Relaxed structures: Re(0001) on In2O3(110) (bixbyite structure)

The metal film is strained to fit the substrate, and the learned potential PET-MAD placed it. DFT then relaxed the substrate's upper half and the film's two nearest planes, with the rest of the film rigid.

The substrate's slab alone (64 In and 96 O atoms), relaxed in r2SCAN+rVV10:
160
Lattice="5.8477 8.2699 0 -11.6955 8.2699 0 0 0 32.5475" pbc="T T F"
O -5.221 8.37 5.5
O 3.55 8.37 5.5
O -7.953 10.324 5.559
O 0.818 10.324 5.559
O -0.337 2.392 5.707
O -2.67 5.756 5.714
O -3.261 10.662 5.707
O -5.594 14.026 5.714
In -10.026 10.097 5.794
In -1.255 10.097 5.794
In -1.456 4.133 5.922
In -7.319 8.248 5.914
In 1.453 8.248 5.914
In -4.379 12.403 5.922
O -6.766 6.178 6.046
O 2.005 6.178 6.046
O -9.488 8.102 6.023
O -0.717 8.102 6.023
In -4.64 6.4 6.093
In 4.131 6.4 6.093
In -1.639 1.166 7.237
In -4.563 9.436 7.237
O -0.419 5.175 7.426
O -3.342 13.445 7.426
O 1.941 2.932 7.524
O -2.481 3.176 7.482
In -1.666 6.943 7.495
O -0.983 11.202 7.524
O -5.404 11.446 7.482
In -4.59 15.213 7.495
In -7.52 11.087 7.577
In 1.252 11.087 7.577
O -4.889 4.915 7.729
O -3.724 7.526 7.733
O 5.048 7.526 7.733
O -7.813 13.185 7.729
In -7.096 5.075 7.827
In 1.675 5.075 7.827
O -6.687 9.05 7.808
O 2.084 9.05 7.808
O -9.633 8.266 9.02
O -0.861 8.266 9.02
O -0.692 1.842 9.082
O -3.615 10.112 9.082
In -1.258 3.982 9.168
In -4.182 12.252 9.168
O -6.516 6.555 9.336
O 2.256 6.555 9.336
In 1.457 2.078 9.428
O -2.23 5.849 9.417
In -4.37 6.202 9.388
In -1.467 10.348 9.428
O -5.154 14.119 9.417
In -7.294 14.472 9.388
In -7.517 8.417 9.639
In 1.255 8.417 9.639
O 0.834 4.162 9.713
O -8.092 10.565 9.661
O 0.68 10.565 9.661
O -2.09 12.432 9.713
In -1.653 7.364 10.9
In -4.577 15.634 10.9
O -2.061 3.374 11.035
O -4.986 4.893 11.02
O -4.985 11.644 11.035
O -7.909 13.163 11.02
O -3.862 7.481 11.066
O 4.91 7.481 11.066
In -1.264 1.314 11.177
In -7.112 5.449 11.177
In 1.66 5.449 11.177
In -4.188 9.584 11.177
O -8.345 7.261 11.34
O 0.427 7.261 11.34
O -6.275 9.175 11.279
O 2.497 9.175 11.279
O -10.742 9.514 11.336
O -1.97 9.514 11.336
In -4.188 2.961 11.419
In -7.112 11.231 11.419
O 0.69 4.238 12.645
O -2.234 12.508 12.645
In -4.191 6.062 12.721
O -1.971 6.225 12.682
In -7.115 14.332 12.721
O -4.895 14.495 12.682
O -8.338 10.179 12.915
O 0.434 10.179 12.915
In -1.461 4.126 12.992
O -6.278 6.359 13.011
O 2.493 6.359 13.011
In -7.303 8.271 12.972
In 1.469 8.271 12.972
In -4.385 12.395 12.992
O -0.935 2.024 13.232
In 1.277 2.2 13.238
O -3.859 10.294 13.232
In -1.647 10.47 13.238
O -3.612 4.016 13.294
O -6.536 12.286 13.294
In 1.253 5.303 14.493
In -1.671 13.573 14.493
O -3.884 7.039 14.588
O 4.888 7.039 14.588
O -8.353 7.38 14.648
O 0.418 7.38 14.648
O -6.254 9.285 14.608
O 2.518 9.285 14.608
In -1.661 6.954 14.709
In -4.585 15.224 14.709
In -7.5 11.094 14.766
In 1.271 11.094 14.766
O 2.084 3.379 14.934
O -0.859 4.886 14.935
O -10.732 9.067 14.924
O -1.961 9.067 14.924
O -0.84 11.649 14.934
O -3.783 13.156 14.935
In -1.243 0.892 14.988
In -4.167 9.162 14.988
O -3.714 4.145 16.222
O -6.505 6.028 16.187
O 2.267 6.028 16.187
O -6.638 12.415 16.222
In -7.09 8.144 16.316
In 1.681 8.144 16.316
O -0.637 2.448 16.478
O -3.561 10.718 16.478
In -4.378 6.211 16.571
In 4.393 6.211 16.571
O -8.072 9.988 16.621
O 0.699 9.988 16.621
In -10.198 10.351 16.639
In -1.427 10.351 16.639
O -2.247 6.461 16.749
O -5.171 14.731 16.749
In -1.641 4.295 16.88
O -4.98 8.274 16.906
O 3.792 8.275 16.906
In -4.565 12.565 16.88
In -4.599 3.344 18.05
In -7.523 11.614 18.05
In -1.234 1.371 18.214
O 2.065 3.37 18.191
In -7.084 5.436 18.196
In 1.688 5.436 18.196
O -7.791 7.514 18.23
O 0.981 7.514 18.23
In -4.157 9.642 18.214
O -0.859 11.639 18.191
In -9.831 7.216 18.275
In -1.059 7.217 18.275
O -10.959 8.963 18.341
O -2.187 8.963 18.341
O -0.436 5.19 18.39
O -3.36 13.46 18.39
O -2.602 2.869 18.511
O -4.944 5.438 18.485
O 3.828 5.438 18.485
O -5.526 11.139 18.511

The strained film alone (80 Re atoms), relaxed in r2SCAN+rVV10:
80
Lattice="5.8477 8.2699 0 -11.6955 8.2699 0 0 0 32.5475" pbc="T T F"
Re -1.674 1.84 21.015
Re 0.958 3.081 21.015
Re -4.013 3.494 21.015
Re -1.381 4.735 21.015
Re -6.352 5.148 21.015
Re 1.25 5.975 21.015
Re -3.72 6.389 21.015
Re -8.691 6.802 21.015
Re 3.882 7.216 21.015
Re -1.089 7.629 21.015
Re -6.059 8.043 21.015
Re -11.03 8.456 21.015
Re 1.543 8.87 21.015
Re -3.428 9.283 21.015
Re -8.398 9.697 21.015
Re -0.796 10.524 21.015
Re -5.767 10.937 21.015
Re -3.136 12.178 21.015
Re -8.106 12.591 21.015
Re -5.475 13.832 21.015
Re -0.705 3.212 23.031
Re 1.927 4.453 23.031
Re -3.044 4.866 23.031
Re -0.412 6.107 23.031
Re -5.383 6.52 23.031
Re 2.219 7.347 23.031
Re -2.752 7.761 23.031
Re -7.722 8.174 23.031
Re 4.85 8.588 23.031
Re -0.12 9.001 23.031
Re -5.091 9.415 23.031
Re -10.061 9.828 23.031
Re 2.511 10.242 23.031
Re -2.459 10.655 23.031
Re -7.43 11.069 23.031
Re 0.172 11.896 23.031
Re -4.798 12.309 23.031
Re -2.167 13.55 23.031
Re -7.137 13.963 23.031
Re -4.506 15.204 23.031
Re -1.672 1.848 25.239
Re 0.959 3.088 25.239
Re -4.011 3.502 25.239
Re -1.38 4.742 25.239
Re -6.35 5.156 25.239
Re 1.252 5.983 25.239
Re -3.719 6.396 25.239
Re -8.689 6.81 25.239
Re 3.883 7.223 25.239
Re -1.087 7.637 25.239
Re -6.058 8.05 25.239
Re -11.028 8.464 25.239
Re 1.544 8.877 25.239
Re -3.426 9.291 25.239
Re -8.397 9.704 25.239
Re -0.795 10.531 25.239
Re -5.766 10.945 25.239
Re -3.134 12.185 25.239
Re -8.105 12.599 25.239
Re -5.473 13.839 25.239
Re -0.698 3.226 27.464
Re 1.934 4.466 27.464
Re -3.037 4.88 27.464
Re -0.405 6.12 27.464
Re -5.376 6.534 27.464
Re 2.226 7.361 27.464
Re -2.744 7.774 27.464
Re -7.715 8.188 27.464
Re 4.858 8.601 27.464
Re -0.113 9.015 27.464
Re -5.083 9.428 27.464
Re -10.054 9.842 27.464
Re 2.519 10.255 27.464
Re -2.452 10.669 27.464
Re -7.422 11.082 27.464
Re 0.18 11.909 27.464
Re -4.791 12.323 27.464
Re -2.16 13.563 27.464
Re -7.13 13.977 27.464
Re -4.499 15.217 27.464
